Relaxed structures from a DFT study of these cases, among others:
- the reaction Zr(CH3)4* → Zr(CH3)4(g) at the added Zr atom (originally bonded to 6 F) on β-ZrF4(100) with one added ZrF4 unit
- the reaction Zr(CH3)3* + F* + CH4(g) → Zr(CH3)4* + HF(g) at the added Zr atom (originally bonded to 6 F) on β-ZrF4(100) with one added ZrF4 unit
- the added Zr atom (originally bonded to 6 F) carrying 4 CH3 (the surface has 4 F fewer) on β-ZrF4(100) with one added ZrF4 unit
- the added Zr atom (originally bonded to 6 F) carrying 3 CH3 (the surface has 3 F fewer) on β-ZrF4(100) with one added ZrF4 unit
- the reaction Zr* + 4 F* → ZrF4(g) at the added Zr atom (originally bonded to 6 F) on β-ZrF4(100) with one added ZrF4 unit
- the reaction Zr* + 4 F* + 4 Al(CH3)3(g) → Zr(CH3)4(g) + 4 AlF(CH3)2(g) at the added Zr atom (originally bonded to 6 F) on β-ZrF4(100) with one added ZrF4 unit
- the reaction Zr(CH3)3* + F* + Al(CH3)3(g) → Zr(CH3)4* + AlF(CH3)2(g) at the added Zr atom (originally bonded to 6 F) on β-ZrF4(100) with one added ZrF4 unit
- the etch reaction ZrF4(s) + 4 CH4(g) → Zr(CH3)4(g) + 4 HF(g) of bulk ZrF4 (C2/c)

They can include metastable forms and reference structures, such as a clean host or a free molecule. Learned potentials proposed many of the starting structures, and made any amorphous part.

A slab (4 C, 128 F, 12 H and 33 Zr atoms), relaxed in r2SCAN+rVV10 with the first 54 atoms held:
177
Lattice="12.5928 0 0 3.1541 12.1914 0 0 0 35" pbc="T T F"
F 8.293 0.229 6.013
F 3.203 1.425 6
F 3.574 6.325 6.014
F 11.076 7.521 6
F 10.513 4.226 6.604
F 6.764 6.041 6.618
F 5.794 10.322 6.604
F 14.638 12.137 6.617
F 1.495 4.386 6.896
F 9.369 10.482 6.896
F 5.878 0.895 7.079
F 13.751 6.991 7.079
F 4.005 3.724 7.285
F 11.879 9.819 7.285
Zr 4.113 1.719 7.613
Zr 2.83 5.574 7.57
Zr 11.987 7.815 7.613
Zr 10.704 11.67 7.57
F 10.845 2.102 8.087
F 6.126 8.197 8.088
F 8.74 5.354 8.188
F 4.021 11.45 8.188
F 11.486 5.972 8.32
F 6.767 12.068 8.32
F 4.787 5.819 8.4
F 12.66 11.915 8.4
Zr 11.532 0.152 8.48
Zr 10.416 4.125 8.471
Zr 6.812 6.248 8.48
Zr 5.697 10.221 8.471
F 7.436 0.999 9.049
F 2.662 2.151 9
F 2.717 7.094 9.049
F 10.536 8.247 9.001
F 0.376 1.393 9.327
F 5.309 2.244 9.284
F 8.855 3.015 9.265
F 12.305 3.808 9.312
F 6.688 4.335 9.289
F 8.249 7.488 9.327
F 13.182 8.34 9.285
F 4.135 9.111 9.265
F 7.586 9.904 9.312
F 14.561 10.431 9.289
F 2.225 4.56 9.396
F 10.1 10.656 9.396
F 10.72 0.757 10.428
Zr 7.088 2.545 10.386
Zr 1.327 2.974 10.4
F 10.132 5.055 10.414
F 6.001 6.853 10.428
Zr 2.369 8.641 10.386
Zr 9.201 9.069 10.4
F 5.413 11.15 10.414
F 6.218 0.947 11.44
F 1.829 1.186 11.446
F 14.074 7.05 11.446
F 9.708 7.292 11.447
F 8.642 1.642 11.483
F 3.079 3.332 11.502
F 8.028 4.057 11.46
F 13.374 4.654 11.527
F 3.914 7.738 11.489
F 10.969 9.444 11.502
F 3.305 10.154 11.46
F 12.287 2.459 11.564
F 5.622 3.478 11.55
F 7.559 8.558 11.563
F 13.492 9.559 11.559
F 8.688 10.732 11.556
Zr 9.378 5.389 12.345
Zr 4.663 11.487 12.344
F 12.212 0.1 12.38
Zr 10.603 1.466 12.372
F 10.296 3.489 12.374
F 7.489 6.195 12.364
Zr 5.887 7.558 12.363
F 5.562 9.577 12.385
F 5.088 5.688 12.737
F 11.385 5.685 12.791
F 6.671 11.77 12.772
F 12.966 11.772 12.758
F 4.595 1.787 13.121
F 2.687 5.167 13.097
Zr 13.404 5.977 13.142
Zr 4.308 3.82 13.179
F 12.485 7.877 13.19
Zr 12.171 9.907 13.18
F 10.572 11.281 13.171
Zr 8.686 12.095 13.162
F 1.519 0.664 13.965
F 6.889 1.279 13.977
F 9.292 1.79 13.964
F 13.106 4.049 14.03
F 8.63 4.329 14.015
F 9.362 6.758 13.957
F 2.184 7.314 13.992
F 4.565 7.872 13.976
F 10.52 8.943 14.04
F 14.12 9.737 14.048
F 3.905 10.433 14.027
F 11.814 1.892 14.073
F 2.692 2.837 14.089
F 6.208 3.653 14.072
F 7.073 7.969 14.08
F 8.358 10.168 14.066
F 4.841 0.23 15.092
Zr 0.986 2.308 15.139
F 4.15 4.65 15.091
F 12.712 6.258 15.12
Zr 8.826 8.409 15.142
Zr 3.1 8.811 15.112
F 12.073 10.654 15.142
Zr 7.819 2.744 15.151
F 9.628 3.102 16.11
F 13.875 8.295 16.147
F 4.881 9.281 16.086
F 12.749 0.654 16.175
F 8.228 0.904 16.179
F 6.075 2.207 16.247
F 10.521 7.543 16.18
F 2.565 1.461 16.28
F 1.874 3.951 16.251
F 8.139 6.787 16.256
F 3.48 7.073 16.26
F 9.789 9.964 16.278
F 7.398 4.274 16.445
F 12.19 3.047 16.481
F 7.464 9.156 16.485
F 2.664 10.285 16.546
Zr 4.497 1.12 17.048
Zr 12.365 7.174 16.984
Zr 3.372 5.135 17.076
Zr 11.228 11.218 17.054
F 6.766 11.444 17.117
F 11.467 5.348 17.199
F 5.356 5.601 17.231
F 4.079 3.179 17.33
F 13.277 11.785 17.253
F 11.992 9.231 17.397
F 9.381 12.142 17.423
F 14.049 6.125 17.511
Zr 10.72 3.396 17.947
Zr 5.922 9.664 17.925
Zr 15.219 11.826 17.915
Zr 7.363 5.801 17.999
F 9.172 4.736 18.115
F 6.401 7.647 18.197
F 4.578 11.445 18.201
F 11.886 1.558 18.493
F 9.404 2.152 18.565
H 9.508 7.525 18.675
F 4.262 9.013 18.653
F 4.31 1.094 18.916
F 11.299 11.202 18.935
F 3.351 5.142 18.953
F 11.89 7.21 18.954
F 6.724 4.78 19.45
C 8.829 7.015 19.363
F 6.977 10.006 19.464
F 14.708 11.046 19.547
F 11.43 4.104 19.574
H 9.276 6.153 19.876
H 8.336 7.709 20.045
Zr 10.991 7.321 20.946
H 10.32 10.034 21.012
H 13.761 7.397 21.139
H 13.253 5.703 21.248
C 13.012 6.721 21.57
C 10.708 9.326 21.753
H 10.071 4.876 22.021
H 11.663 9.719 22.119
C 9.951 5.928 22.296
H 8.881 6.14 22.398
H 10.006 9.292 22.594
H 13.105 6.767 22.661
H 10.419 6.07 23.279

A slab (4 C, 128 F, 12 H and 33 Zr atoms), relaxed in r2SCAN+rVV10 with the first 54 atoms held:
177
Lattice="12.5928 0 0 3.1541 12.1914 0 0 0 35" pbc="T T F"
F 8.293 0.229 6.013
F 3.203 1.425 6
F 3.574 6.325 6.014
F 11.076 7.521 6
F 10.513 4.226 6.604
F 6.764 6.041 6.618
F 5.794 10.322 6.604
F 14.638 12.137 6.617
F 1.495 4.386 6.896
F 9.369 10.482 6.896
F 5.878 0.895 7.079
F 13.751 6.991 7.079
F 4.005 3.724 7.285
F 11.879 9.819 7.285
Zr 4.113 1.719 7.613
Zr 2.83 5.574 7.57
Zr 11.987 7.815 7.613
Zr 10.704 11.67 7.57
F 10.845 2.102 8.087
F 6.126 8.197 8.088
F 8.74 5.354 8.188
F 4.021 11.45 8.188
F 11.486 5.972 8.32
F 6.767 12.068 8.32
F 4.787 5.819 8.4
F 12.66 11.915 8.4
Zr 11.532 0.152 8.48
Zr 10.416 4.125 8.471
Zr 6.812 6.248 8.48
Zr 5.697 10.221 8.471
F 7.436 0.999 9.049
F 2.662 2.151 9
F 2.717 7.094 9.049
F 10.536 8.247 9.001
F 0.376 1.393 9.327
F 5.309 2.244 9.284
F 8.855 3.015 9.265
F 12.305 3.808 9.312
F 6.688 4.335 9.289
F 8.249 7.488 9.327
F 13.182 8.34 9.285
F 4.135 9.111 9.265
F 7.586 9.904 9.312
F 14.561 10.431 9.289
F 2.225 4.56 9.396
F 10.1 10.656 9.396
F 10.72 0.757 10.428
Zr 7.088 2.545 10.386
Zr 1.327 2.974 10.4
F 10.132 5.055 10.414
F 6.001 6.853 10.428
Zr 2.369 8.641 10.386
Zr 9.201 9.069 10.4
F 5.413 11.15 10.414
F 6.208 0.961 11.45
F 14.084 7.044 11.426
F 9.701 7.292 11.444
F 1.841 1.19 11.451
F 8.637 1.632 11.475
F 3.091 3.363 11.487
F 5.612 3.489 11.537
F 8.027 4.047 11.466
F 13.403 4.643 11.544
F 3.922 7.74 11.511
F 10.969 9.43 11.492
F 3.309 10.144 11.478
F 8.675 10.743 11.535
F 12.292 2.454 11.571
F 7.554 8.559 11.555
F 13.497 9.57 11.554
Zr 9.383 5.387 12.341
F 12.215 0.092 12.37
Zr 10.598 1.465 12.364
F 10.296 3.483 12.359
F 7.49 6.188 12.36
Zr 5.89 7.56 12.372
F 5.57 9.585 12.393
Zr 4.665 11.487 12.351
F 12.976 11.774 12.749
F 5.079 5.701 12.792
F 11.391 5.685 12.76
F 6.671 11.78 12.781
F 12.473 7.883 13.139
F 10.581 11.282 13.098
F 4.605 1.788 13.153
Zr 4.305 3.807 13.173
F 2.687 5.18 13.193
Zr 13.401 5.992 13.15
Zr 12.172 9.914 13.165
Zr 8.692 12.085 13.155
F 9.271 1.785 13.949
F 9.397 6.763 13.949
F 2.204 7.408 13.902
F 1.489 0.638 13.971
F 6.882 1.226 14.031
F 2.611 2.822 13.972
F 6.265 3.641 14.005
F 13.04 4.055 14.027
F 8.67 4.344 14.021
F 4.624 7.927 14.046
F 8.395 10.166 14.036
F 11.782 1.864 14.079
F 7.109 7.965 14.054
F 10.563 8.959 14.074
F 14.071 9.75 14.082
F 3.928 10.405 14.078
F 4.822 0.223 15.098
Zr 0.955 2.332 15.11
Zr 7.828 2.761 15.146
F 4.188 4.443 15.134
F 12.78 6.296 15.088
Zr 8.851 8.383 15.141
Zr 3.075 8.803 15.124
F 12.03 10.776 15.12
F 9.642 3.084 16.099
F 3.475 6.966 16.135
F 0.202 0.676 16.207
F 8.193 0.939 16.236
F 2.593 1.502 16.192
F 6.001 2.265 16.207
F 1.893 3.908 16.21
F 8.12 6.799 16.248
F 10.512 7.581 16.221
F 13.956 8.277 16.226
F 9.743 10.007 16.246
F 7.446 4.251 16.447
F 7.425 9.19 16.379
F 15.11 10.404 16.417
F 12.186 3.048 16.492
F 4.69 9.208 16.454
Zr 4.466 1.155 16.978
Zr 11.183 11.212 17.018
F 6.645 11.497 16.99
Zr 3.371 5.107 17.078
Zr 12.373 7.187 17.067
F 11.458 5.368 17.157
F 5.35 5.56 17.173
F 12.012 9.326 17.297
F 14.082 6.045 17.445
F 9.33 12.185 17.386
F 4.02 3.12 17.502
F 13.146 11.804 17.459
Zr 6.079 9.737 17.948
Zr 15.163 11.83 17.88
Zr 10.709 3.47 17.958
Zr 7.34 5.834 18.031
F 6.234 7.699 18.044
F 4.493 11.236 18.123
F 9.205 4.851 18.158
F 11.815 1.52 18.49
F 9.367 2.261 18.605
H 9.09 7.913 18.835
F 4.299 0.854 18.884
F 3.419 5.26 18.949
F 12.195 7.286 18.931
F 7.873 10.263 18.863
F 10.859 10.986 18.931
F 6.664 4.688 19.371
C 8.512 7.169 19.401
F 11.634 4.014 19.512
F 14.794 10.873 19.458
H 7.066 1.635 19.634
F 5.452 9.505 19.714
H 9.226 6.594 19.995
H 7.856 7.714 20.088
Zr 8.888 11.393 20.389
C 6.743 1.146 20.557
H 6.076 1.84 21.082
H 10.558 9.284 21.102
H 7.639 1.001 21.177
H 3.342 0.265 21.412
C 9.949 9.98 21.689
C 7.164 11.649 21.73
H 6.576 10.731 21.827
H 9.251 9.395 22.297
H 10.618 10.516 22.372
H 7.543 11.906 22.727

A slab (4 C, 128 F, 12 H and 33 Zr atoms), relaxed in r2SCAN+rVV10 with the first 54 atoms held:
177
Lattice="12.5928 0 0 3.1541 12.1914 0 0 0 35" pbc="T T F"
F 8.293 0.229 6.013
F 3.203 1.425 6
F 3.574 6.325 6.014
F 11.076 7.521 6
F 10.513 4.226 6.604
F 6.764 6.041 6.618
F 5.794 10.322 6.604
F 14.638 12.137 6.617
F 1.495 4.386 6.896
F 9.369 10.482 6.896
F 5.878 0.895 7.079
F 13.751 6.991 7.079
F 4.005 3.724 7.285
F 11.879 9.819 7.285
Zr 4.113 1.719 7.613
Zr 2.83 5.574 7.57
Zr 11.987 7.815 7.613
Zr 10.704 11.67 7.57
F 10.845 2.102 8.087
F 6.126 8.197 8.088
F 8.74 5.354 8.188
F 4.021 11.45 8.188
F 11.486 5.972 8.32
F 6.767 12.068 8.32
F 4.787 5.819 8.4
F 12.66 11.915 8.4
Zr 11.532 0.152 8.48
Zr 10.416 4.125 8.471
Zr 6.812 6.248 8.48
Zr 5.697 10.221 8.471
F 7.436 0.999 9.049
F 2.662 2.151 9
F 2.717 7.094 9.049
F 10.536 8.247 9.001
F 0.376 1.393 9.327
F 5.309 2.244 9.284
F 8.855 3.015 9.265
F 12.305 3.808 9.312
F 6.688 4.335 9.289
F 8.249 7.488 9.327
F 13.182 8.34 9.285
F 4.135 9.111 9.265
F 7.586 9.904 9.312
F 14.561 10.431 9.289
F 2.225 4.56 9.396
F 10.1 10.656 9.396
F 10.72 0.757 10.428
Zr 7.088 2.545 10.386
Zr 1.327 2.974 10.4
F 10.132 5.055 10.414
F 6.001 6.853 10.428
Zr 2.369 8.641 10.386
Zr 9.201 9.069 10.4
F 5.413 11.15 10.414
F 6.216 0.953 11.442
F 1.835 1.184 11.448
F 14.069 7.051 11.438
F 9.705 7.293 11.447
F 8.641 1.642 11.481
F 3.081 3.345 11.501
F 5.616 3.491 11.538
F 8.027 4.053 11.462
F 13.385 4.649 11.532
F 3.916 7.738 11.502
F 10.973 9.438 11.489
F 3.308 10.145 11.481
F 12.291 2.453 11.564
F 7.556 8.556 11.556
F 13.494 9.564 11.555
F 8.682 10.732 11.556
Zr 9.38 5.39 12.34
Zr 4.668 11.486 12.348
F 12.218 0.09 12.384
Zr 10.606 1.467 12.368
F 10.298 3.488 12.364
F 7.487 6.191 12.36
Zr 5.889 7.56 12.365
F 5.568 9.582 12.384
F 12.969 11.776 12.747
F 5.079 5.7 12.76
F 11.385 5.687 12.776
F 6.673 11.775 12.776
F 4.608 1.788 13.122
F 10.573 11.29 13.128
Zr 4.313 3.816 13.172
F 2.684 5.167 13.151
Zr 13.396 5.979 13.152
F 12.477 7.887 13.194
Zr 12.167 9.915 13.168
Zr 8.688 12.096 13.168
F 2.197 7.369 13.916
F 1.52 0.652 13.964
F 6.89 1.263 13.997
F 9.291 1.793 13.957
F 6.242 3.65 14.036
F 13.095 4.024 14.011
F 8.652 4.341 14.013
F 9.37 6.761 13.956
F 4.602 7.91 14.018
F 10.507 8.962 14.023
F 14.115 9.765 14.046
F 11.807 1.88 14.07
F 2.688 2.817 14.057
F 7.095 7.972 14.059
F 8.358 10.182 14.07
F 3.958 10.415 14.087
F 4.833 0.243 15.109
Zr 0.989 2.313 15.126
Zr 7.838 2.754 15.143
F 4.188 4.577 15.102
F 12.764 6.235 15.099
Zr 8.843 8.407 15.134
Zr 3.064 8.801 15.096
F 12.041 10.689 15.113
F 9.63 3.126 16.105
F 12.758 0.665 16.151
F 8.217 0.926 16.178
F 6.076 2.26 16.237
F 1.91 3.89 16.231
F 3.466 7.014 16.169
F 10.516 7.566 16.168
F 13.901 8.283 16.162
F 2.598 1.44 16.271
F 8.106 6.806 16.256
F 9.727 9.983 16.286
F 7.422 4.291 16.444
F 4.759 9.14 16.365
F 7.382 9.143 16.416
F 12.196 3.061 16.478
F 15.206 10.318 16.479
Zr 4.525 1.18 17.047
Zr 3.374 5.132 17.048
Zr 11.203 11.224 17.049
Zr 12.363 7.183 17.054
F 11.386 5.37 17.206
F 5.387 5.628 17.186
F 6.848 11.459 17.19
F 13.256 11.819 17.222
F 11.973 9.289 17.334
F 4.095 3.196 17.383
F 14.079 6.042 17.408
F 9.379 12.188 17.424
Zr 5.995 9.748 17.899
Zr 15.17 11.851 17.859
Zr 10.734 3.419 17.961
Zr 7.363 5.797 17.998
F 4.548 11.343 18.012
F 9.117 4.691 18.228
H 9.423 7.262 18.315
F 6.32 7.648 18.286
F 11.925 1.55 18.485
F 9.447 2.118 18.536
F 4.304 1.105 18.915
F 3.41 5.219 18.923
F 12.259 7.25 18.926
F 11.307 11.265 18.921
F 7.485 9.718 19.214
C 8.875 7.091 19.254
F 6.64 4.882 19.479
F 4.937 9.337 19.464
F 14.813 10.925 19.452
F 11.54 4.007 19.562
H 9.001 8.079 19.719
H 9.488 6.407 19.84
H 4.45 6.748 20.389
Zr 6.941 8.073 20.787
C 5.097 6.987 21.234
H 6.188 10.634 21.602
H 5.31 6.064 21.781
H 4.543 7.666 21.899
H 8.309 5.987 22.02
C 6.871 9.893 22.031
H 7.862 10.35 22.116
C 8.215 7.051 22.266
H 9.22 7.47 22.369
H 6.521 9.644 23.037
H 7.717 7.125 23.239

A molecule (4 C, 12 H and 1 Zr atoms), relaxed in r2SCAN+rVV10:
17
pbc="F F F"
Zr -0.001 0 0
C -0.52 1.651 -1.385
H -1.43 1.424 -1.952
H -0.693 2.587 -0.841
H 0.284 1.832 -2.108
C 1.949 -0.874 -0.592
H 1.879 -1.96 -0.719
H 2.302 -0.451 -1.54
H 2.717 -0.677 0.165
C -1.571 -1.564 -0.091
H -1.159 -2.517 -0.445
H -2.016 -1.742 0.895
H -2.379 -1.279 -0.773
C 0.141 0.787 2.068
H 0.011 1.875 2.09
H -0.629 0.348 2.714
H 1.116 0.561 2.514
